Relaxed structures: NbGaF6

In NbGaF6, a fraction x of the Nb atoms was replaced by V. Every composition used one cell of 24 atoms with 3 of these sites, and the atoms and the lattice relaxed.

NbGaF6 (P-1), relaxed in PBEsol (VASP) (doubtful):
{"group": "P-1", "cell": {"a": 5.759, "b": 5.759, "c": 6.322, "alpha": 62.91, "beta": 62.91, "gamma": 60.01}, "sites": [["F", "2i", 0.1778, 0.4015, 0.7055], ["F", "2i", 0.2849, 0.8221, 0.2944], ["F", "2i", 0.4014, 0.7152, 0.7055], ["Ga", "1a", 0, 0, 0], ["Nb", "1h", 0.5, 0.5, 0.5]]}

VGaF6 (P-1), spin-polarized, relaxed in PBEsol (VASP):
{"group": "P-1", "cell": {"a": 5.01, "b": 5.011, "c": 5.301, "alpha": 89.99, "beta": 61.81, "gamma": 60.01}, "sites": [["F", "2i", 0.1172, 0.2493, 0.7537], ["F", "2i", 0.1196, 0.1294, 0.2465], ["F", "2i", 0.4955, 0.6339, 0.7541], ["Ga", "1a", 0, 0, 0], ["V", "1g", 0, 0.5, 0.5]]}
